Relaxed structures: Im-3m Ir3Ge7(110) on F-43m CdS(110)

1 cell of Ir3Ge7(110) on 2 of CdS(110), with [1-11] along [1-1-2]; the film is strained by −4.4% and −4.4% in the plane and +4.1% along its normal. The learned potential PET-MAD placed the film on the substrate, for up to three pairs of terminations. DFT then relaxed up to 6 Å on each side of the interface, with the rest of the substrate held and the rest of the film rigid, and the same atoms of each slab alone.

The interface (22 Cd, 28 Ge, 12 Ir and 22 S atoms), relaxed in r2SCAN+rVV10:
84
Lattice="4.1451 5.862 0 -4.1451 5.862 0 0 0 50.4" pbc="T T F"
S -2.065 7.452 7.654
S 2.08 7.452 7.654
Cd 0.007 0.443 8.303
Cd 0.007 6.305 8.303
Cd -2.067 2.965 9.751
Cd 2.078 2.965 9.751
S 0.005 4.418 9.92
S 0.005 10.28 9.92
S -2.069 7.373 11.891
S 2.076 7.373 11.891
Cd 0.003 0.048 11.985
Cd 0.003 5.91 11.985
Cd -2.073 2.931 13.996
Cd 2.073 2.931 13.996
S 0 4.396 13.996
S 0 10.258 13.996
Cd 0 0 16.068
Cd 0 5.862 16.068
S -2.073 7.327 16.068
S 2.073 7.327 16.068
Cd -2.073 2.931 18.141
Cd 2.073 2.931 18.141
S 0 4.396 18.141
S 0 10.258 18.141
Cd 0 0 20.213
Cd 0 5.862 20.213
S -2.073 7.327 20.213
S 2.073 7.327 20.213
Cd -2.073 2.931 22.286
Cd 2.073 2.931 22.286
S 0 4.396 22.286
S 0 10.258 22.286
Cd -4.125 5.888 24.325
Cd -0.019 5.888 24.325
S 2.073 7.314 24.346
S -2.072 7.376 24.385
Cd 2.074 3.072 26.39
S -0.071 4.416 26.385
S 0.074 10.277 26.385
Cd 2.074 8.716 26.475
Cd -3.933 5.981 28.366
Cd -0.207 5.982 28.366
S 2.075 7.114 28.436
S -2.07 7.821 28.687
Ge -0.626 4.094 30.449
Ge 0.633 9.956 30.449
Ir -2.07 6.077 30.487
Ir 2.076 8.06 30.63
Ge 0.009 1.185 31.516
Ge -0.002 7.047 31.516
Ge 0.724 4.102 32.538
Ge -0.717 9.964 32.538
Ir 2.076 6.176 32.687
Ir -2.069 7.886 32.691
Ge -2.069 5.497 33.03
Ge 2.076 8.591 33.087
Ir -0.715 4.104 34.721
Ge 0.734 6.063 34.749
Ir 0.722 9.967 34.721
Ge 0.731 2.136 34.755
Ge 3.418 6.064 34.75
Ge -0.722 7.998 34.754
Ge -2.067 5.539 36.354
Ge 2.074 8.53 36.354
Ge 0.637 4.101 36.882
Ir 2.073 6.113 36.89
Ir -2.066 7.951 36.893
Ge -0.634 9.963 36.878
Ge 0.003 1.169 37.957
Ge 0.004 7.029 37.959
Ir -2.071 6.092 38.906
Ir 2.075 7.973 38.905
Ge -0.655 4.1 38.978
Ge 0.66 9.964 38.974
Ge 2.073 5.634 39.643
Ge -2.069 8.433 39.638
Ir 0.685 4.102 41.008
Ir -0.682 9.965 41.004
Ge -3.346 6.019 41.249
Ge -0.788 2.18 41.252
Ge -0.784 6.022 41.25
Ge 0.794 8.049 41.252
Ge 2.077 5.489 42.78
Ge -2.077 8.591 42.781

The strained slab of Im-3m Ir3Ge7(110) alone (28 Ge and 12 Ir atoms), relaxed in r2SCAN+rVV10:
40
Lattice="4.1451 5.862 0 -4.1451 5.862 0 0 0 25.6" pbc="T T F"
Ge -0.692 4.129 6.536
Ge 0.704 9.991 6.537
Ir -2.066 6.038 6.944
Ir 2.079 8.083 6.943
Ge 0.006 1.198 7.642
Ge 0.006 7.06 7.642
Ge 0.707 4.129 8.771
Ge -0.695 9.991 8.771
Ir 2.079 6.19 8.933
Ir -2.066 7.93 8.934
Ge -2.066 5.543 9.351
Ge 2.079 8.577 9.351
Ge 0.739 2.171 10.999
Ir -0.711 4.128 10.989
Ge 0.739 6.087 10.997
Ge 3.42 6.088 10.998
Ge -0.725 8.032 10.998
Ir 0.725 9.991 10.989
Ge -2.064 5.565 12.614
Ge 2.078 8.556 12.613
Ge 0.64 4.127 13.142
Ir 2.077 6.139 13.15
Ge -0.631 9.989 13.138
Ir -2.063 7.977 13.153
Ge 0.006 1.195 14.216
Ge 0.007 7.055 14.218
Ge -0.651 4.126 15.238
Ir -2.067 6.118 15.166
Ir 2.079 7.998 15.165
Ge 0.663 9.99 15.234
Ge 2.076 5.66 15.903
Ge -2.065 8.459 15.898
Ir 0.689 4.128 17.268
Ir -0.679 9.991 17.264
Ge -0.785 2.206 17.512
Ge -3.342 6.044 17.509
Ge -0.781 6.048 17.51
Ge 0.797 8.075 17.512
Ge 2.08 5.515 19.04
Ge -2.074 8.617 19.041

The interface (22 Cd, 28 Ge, 12 Ir and 22 S atoms), relaxed in r2SCAN+rVV10:
84
Lattice="4.1451 5.862 0 -4.1451 5.862 0 0 0 48" pbc="T T F"
S -2.065 7.452 6.557
S 2.08 7.452 6.557
Cd 0.007 0.443 7.206
Cd 0.007 6.305 7.206
Cd -2.067 2.965 8.654
Cd 2.078 2.965 8.654
S 0.005 4.418 8.823
S 0.005 10.28 8.823
S -2.069 7.373 10.794
S 2.076 7.373 10.794
Cd 0.003 0.048 10.888
Cd 0.003 5.91 10.888
Cd -2.073 2.931 12.899
Cd 2.073 2.931 12.899
S 0 4.396 12.899
S 0 10.258 12.899
Cd 0 0 14.971
Cd 0 5.862 14.971
S -2.073 7.327 14.971
S 2.073 7.327 14.971
Cd -2.073 2.931 17.044
Cd 2.073 2.931 17.044
S 0 4.396 17.044
S 0 10.258 17.044
Cd 0 0 19.116
Cd 0 5.862 19.116
S -2.073 7.327 19.116
S 2.073 7.327 19.116
Cd -2.073 2.931 21.189
Cd 2.073 2.931 21.189
S 0 4.396 21.189
S 0 10.258 21.189
S -2.011 7.24 23.149
Cd 0.077 5.837 23.261
Cd -4.138 5.862 23.299
S 2.085 7.355 23.305
S 0.087 4.149 25.147
Cd -1.853 8.797 25.105
Cd 1.991 8.797 25.421
S 0.049 10.428 25.513
S -1.569 7.068 26.927
Cd 0.503 5.231 27.33
S 2.083 7.369 27.508
Cd -3.882 6.12 27.655
Ge -1.082 8.491 28.689
Ir 1.265 3.798 29.823
Ir 1.045 7.92 29.761
Ge -0.265 5.752 29.902
Ge 2.556 5.889 29.998
Ge -2.922 4.532 30.106
Ge -3.157 7.224 30.245
Ge -0.182 3.9 31.91
Ge -0.195 7.829 31.912
Ge 2.462 7.853 31.894
Ge 2.503 3.877 31.984
Ir -1.669 5.864 31.992
Ir 3.942 5.859 32.074
Ge -3.008 4.4 33.575
Ge -3.009 7.321 33.582
Ir 1.118 3.851 34.099
Ge -0.297 5.869 34.095
Ge 2.542 5.869 34.116
Ir 1.128 7.88 34.086
Ge -0.947 2.925 35.153
Ge -0.946 8.785 35.157
Ir 1.123 1.999 36.167
Ge -1.601 5.868 36.19
Ge 3.85 5.856 36.185
Ir 1.125 9.724 36.165
Ge 1.118 4.368 36.757
Ge 1.131 7.357 36.758
Ir -0.226 5.873 38.207
Ir 2.474 5.857 38.203
Ge -0.255 1.941 38.349
Ge -1.645 3.926 38.357
Ge -1.683 7.823 38.4
Ge -0.212 9.766 38.398
Ge 1.311 4.586 40.137
Ge 0.932 7.143 40.145
Ir 0.996 2.092 40.411
Ir 1.244 9.643 40.417
Ge 3.814 5.731 40.585
Ge -1.571 6.007 40.597
Ge -0.953 2.938 41.447

The strained slab of Im-3m Ir3Ge7(110) alone (28 Ge and 12 Ir atoms), relaxed in r2SCAN+rVV10:
40
Lattice="4.1451 5.862 0 -4.1451 5.862 0 0 0 25.6" pbc="T T F"
Ge -0.893 8.787 6.457
Ge -0.226 5.736 7.421
Ge 2.584 5.975 7.421
Ir 1.317 3.756 7.504
Ir 1.042 7.956 7.503
Ge -2.784 4.584 7.733
Ge -3.147 7.127 7.73
Ge -0.138 3.889 9.544
Ge 2.499 7.823 9.542
Ge 2.55 3.909 9.597
Ge -0.189 7.8 9.596
Ir -1.626 5.838 9.685
Ir 3.986 5.872 9.684
Ge -2.969 4.384 11.209
Ge -2.961 7.329 11.206
Ge -0.245 5.851 11.743
Ge 2.603 5.857 11.74
Ir 1.176 3.847 11.754
Ir 1.184 7.863 11.753
Ge -0.892 2.92 12.8
Ge -0.891 8.78 12.803
Ir 1.178 1.994 13.813
Ge -1.547 5.863 13.836
Ge 3.905 5.851 13.832
Ir 1.179 9.719 13.811
Ge 1.173 4.364 14.404
Ge 1.186 7.352 14.404
Ir 2.529 5.852 15.849
Ir -0.172 5.868 15.853
Ge -0.2 1.936 15.995
Ge -1.59 3.921 16.004
Ge -1.628 7.818 16.046
Ge -0.157 9.761 16.044
Ge 1.366 4.581 17.783
Ge 0.987 7.138 17.791
Ir 1.051 2.087 18.057
Ir 1.298 9.638 18.063
Ge 3.869 5.726 18.231
Ge -1.516 6.003 18.244
Ge -0.898 2.933 19.094

The interface (22 Cd, 28 Ge, 12 Ir and 22 S atoms), relaxed in r2SCAN+rVV10:
84
Lattice="4.1451 5.862 0 -4.1451 5.862 0 0 0 48" pbc="T T F"
S -2.065 7.452 6.65
S 2.08 7.452 6.65
Cd 0.007 0.443 7.299
Cd 0.007 6.305 7.299
Cd -2.067 2.965 8.747
Cd 2.078 2.965 8.747
S 0.005 4.418 8.916
S 0.005 10.28 8.916
S -2.069 7.373 10.888
S 2.076 7.373 10.888
Cd 0.003 0.048 10.982
Cd 0.003 5.91 10.982
Cd -2.073 2.931 12.992
Cd 2.073 2.931 12.992
S 0 4.396 12.992
S 0 10.258 12.992
Cd 0 0 15.065
Cd 0 5.862 15.065
S -2.073 7.327 15.065
S 2.073 7.327 15.065
Cd -2.073 2.931 17.137
Cd 2.073 2.931 17.137
S 0 4.396 17.137
S 0 10.258 17.137
Cd 0 0 19.21
Cd 0 5.862 19.21
S -2.073 7.327 19.21
S 2.073 7.327 19.21
Cd -2.073 2.931 21.282
Cd 2.073 2.931 21.282
S 0 4.396 21.282
S 0 10.258 21.282
S -2.087 7.271 23.292
S 2.058 7.319 23.311
Cd 0.002 5.843 23.382
Cd 4.114 5.842 23.382
Cd -2.098 3.144 25.187
Cd -2.099 8.679 25.38
S 0.039 4.393 25.474
S -0.091 10.255 25.475
S 2.036 7.205 27.006
S -2.11 7.201 27.373
Cd -0.135 5.752 27.667
Cd 0.057 11.616 27.67
Ge 2.031 4.433 28.983
Ge 2.027 7.727 29.202
Ge 0.81 2.016 30.454
Ge -0.706 3.992 30.513
Ge -0.905 7.879 30.45
Ge 0.613 9.855 30.512
Ir 0.653 6.011 30.566
Ir 3.398 6.011 30.569
Ge 2.025 4.55 32.124
Ge 2.024 7.377 32.204
Ir -2.12 3.97 32.631
Ge -3.538 6.007 32.682
Ge -0.702 6.008 32.68
Ir -2.12 8.02 32.763
Ge -0.052 3.094 33.721
Ge -0.043 8.956 33.721
Ir 2.024 8.031 34.744
Ir 2.025 4.014 34.759
Ge 0.593 6.013 34.79
Ge 3.456 6.013 34.791
Ge -2.119 4.576 35.309
Ge -2.12 7.442 35.307
Ge -0.771 2.099 36.94
Ge 0.676 4.059 36.938
Ir -3.467 6.012 36.884
Ir -0.773 6.01 36.883
Ge 0.673 7.961 36.938
Ge -0.771 9.923 36.94
Ge -2.125 4.63 38.558
Ge -2.122 7.394 38.558
Ir 2.023 3.957 38.978
Ir 2.021 8.068 38.978
Ge 0.649 6.009 39.211
Ge 3.394 6.012 39.211
Ge -0.052 3.085 40.267
Ge -0.048 8.935 40.266
Ir -2.125 4.1 40.953
Ir -2.125 7.928 40.953
Ge -3.52 6.012 41.377
Ge -0.73 6.015 41.376

The strained slab of Im-3m Ir3Ge7(110) alone (28 Ge and 12 Ir atoms), relaxed in r2SCAN+rVV10:
40
Lattice="4.1451 5.862 0 -4.1451 5.862 0 0 0 25.6" pbc="T T F"
Ge 2.023 4.69 6.541
Ge 2.024 7.343 6.544
Ge 0.756 2.058 8.053
Ge -0.853 4.1 8.053
Ge -0.853 7.919 8.053
Ge 0.755 9.962 8.054
Ir 0.644 6.01 8.293
Ir 3.404 6.01 8.294
Ge 2.024 4.537 9.761
Ge 2.024 7.484 9.759
Ge -3.536 6.01 10.347
Ge -0.705 6.01 10.347
Ir -2.121 3.997 10.359
Ir -2.121 8.023 10.359
Ge -0.048 3.079 11.376
Ge -0.048 8.941 11.376
Ir 2.025 3.992 12.423
Ir 2.025 8.027 12.425
Ge 0.597 6.01 12.452
Ge 3.453 6.01 12.453
Ge -2.119 4.575 12.981
Ge -2.12 7.441 12.978
Ge -0.771 2.099 14.611
Ge 0.676 4.058 14.609
Ir -3.467 6.011 14.555
Ir -0.773 6.009 14.554
Ge 0.673 7.96 14.61
Ge -0.771 9.923 14.611
Ge -2.125 4.629 16.23
Ge -2.121 7.393 16.229
Ir 2.023 3.956 16.649
Ir 2.021 8.067 16.649
Ge 0.649 6.008 16.882
Ge 3.394 6.011 16.882
Ge -0.051 3.085 17.938
Ge -0.048 8.934 17.937
Ir -2.124 4.1 18.624
Ir -2.125 7.927 18.625
Ge -3.52 6.011 19.048
Ge -0.73 6.014 19.047
